Relaxed point defects in BiCa3I3 (Pm-3m)

Each is one defect in a periodic cell, named by the atoms that it adds and removes. Nearby atoms may have rearranged, and its site needn't be the most stable one. Unless it was free, the lattice is the bulk crystal's, which may come from another functional.

One I vacancy (Bi9Ca27I26, net moment 1 μB), relaxed in r2SCAN+rVV10:
62
Lattice="0 -6.3653 -12.7305 -12.7305 0 6.3653 -19.0958 6.3653 -6.3653" pbc="T T T"
I -22.28 0.02 -15.914
Ca -19.095 0.096 -15.916
I -15.913 -3.183 -12.725
Ca -12.731 -3.189 -12.721
I -9.55 -3.185 -12.729
Ca -28.64 0.001 -12.729
Bi -25.461 -0.005 -12.729
Ca -22.281 0.001 -12.733
Bi -19.095 0.017 -12.746
Ca -15.909 0.001 -12.732
Bi -12.728 -0.006 -12.726
I -19.098 -3.174 -9.556
I -22.277 -0.009 -9.55
Ca -19.096 0.016 -9.554
I -19.099 3.191 -9.577
Ca -6.366 -6.364 -9.546
I -12.727 -3.191 -9.519
I -6.391 -3.174 -9.548
I -28.641 0.015 -9.548
Ca -25.459 -0.025 -9.545
I -15.913 0 -9.548
Ca -12.731 -0.016 -9.542
I -25.435 3.174 -9.548
Bi -12.731 -6.351 -6.355
Ca -19.099 -3.179 -6.367
Ca -6.365 -3.183 -6.365
I -3.183 -3.183 -6.387
Ca -22.278 0 -6.365
Bi -19.098 0.006 -6.369
Ca -15.918 -0.001 -6.363
Ca -9.545 -0.001 -6.363
I -28.641 3.181 -6.382
Ca -25.458 3.179 -6.363
I -22.276 3.185 -6.367
Ca -19.095 3.189 -6.375
I -15.913 3.183 -6.37
I -15.916 -3.181 -6.349
Ca -12.731 -3.184 -6.275
I -9.547 -3.183 -6.344
Bi -12.731 -0.017 -6.35
Ca -12.73 3.176 -6.348
Ca -12.731 -0.096 -3.18
I -22.28 0.009 -3.18
Ca -19.098 0.025 -3.185
I -15.916 -0.015 -3.183
I -9.546 -0.02 -3.182
Ca -6.364 -0.001 -3.184
I -12.735 3.143 -3.173
I -25.459 3.174 -3.174
I -19.091 3.222 -3.192
Ca -12.73 -3.181 -0.091
Bi -19.096 0.005 -0.002
Ca -15.916 -0.001 -0.002
Bi -12.73 -0.014 -0.011
Ca -9.545 -0.003 -0.001
Bi -6.365 0 0
Ca -3.186 0.003 0.001
I -22.278 3.183 0
Ca -19.096 3.189 -0.017
I -15.911 0.005 3.182
Ca -12.731 0 3.183
I -9.55 -0.005 3.183
